Relaxed surfaces of AgSbTe (Pnma)

Miller indices refer to the conventional cell with roughly a = 13.6 Å, b = 4.5 Å, c = 6.5 Å. A slab's termination, or an adsorbate's site, needn't be the most stable one. Unless it was free, the lattice is the bulk crystal's, which may come from another functional.

A (100) slab (4 Ag, 4 Sb and 4 Te atoms), relaxed in r2SCAN+rVV10:
12
Lattice="4.538 0 0 0 6.4779 0 0 0 25.632" pbc="T T F"
Te 1.134 2.085 7.18
Ag 3.403 3.412 7.815
Sb 3.403 5.706 9.235
Sb 1.134 0.996 9.721
Te 3.403 4.393 11.685
Ag 1.134 2.852 11.762
Te 1.134 1.154 13.947
Ag 3.403 6.091 13.87
Sb 3.403 4.235 15.911
Sb 1.134 2.468 16.397
Ag 1.134 0.173 17.817
Te 3.403 5.324 18.452

A (210) slab (12 Ag, 12 Sb and 12 Te atoms), relaxed in r2SCAN+rVV10 with the first 16 atoms held:
36
Lattice="6.4779 0 0 0 16.1077 0 0 0 25.2208" pbc="T T F"
Sb 2.363 8.03 10.523
Sb 0.876 16.084 10.523
Ag 6 4.628 10.949
Ag 3.717 12.682 10.949
Ag 2.761 1.635 11.654
Ag 0.478 9.689 11.654
Sb 4.115 6.287 12.081
Sb 5.602 14.341 12.081
Te 1.057 3.442 12.887
Te 2.182 11.496 12.887
Te 4.296 0.264 13.465
Te 5.421 8.318 13.465
Sb 2.363 5.473 14.272
Sb 0.876 13.527 14.272
Ag 6 2.071 14.698
Ag 3.717 10.125 14.698
Sb 5.968 0.871 8.24
Sb 3.749 8.925 8.24
Ag 5.938 7.506 8.552
Ag 3.779 15.56 8.552
Ag 4.194 5.441 8.861
Ag 5.522 13.495 8.861
Te 1.4 5.784 9.092
Te 1.839 13.838 9.092
Te 4.314 2.744 9.571
Te 5.403 10.798 9.571
Ag 0.546 7.305 15.479
Ag 2.693 15.359 15.479
Sb 3.998 3.662 15.795
Sb 5.719 11.716 15.795
Te 0.904 0.969 16.832
Te 2.335 9.023 16.832
Te 5.964 5.242 17.148
Te 3.752 13.296 17.148
Sb 1.753 3.424 17.738
Sb 1.486 11.478 17.738
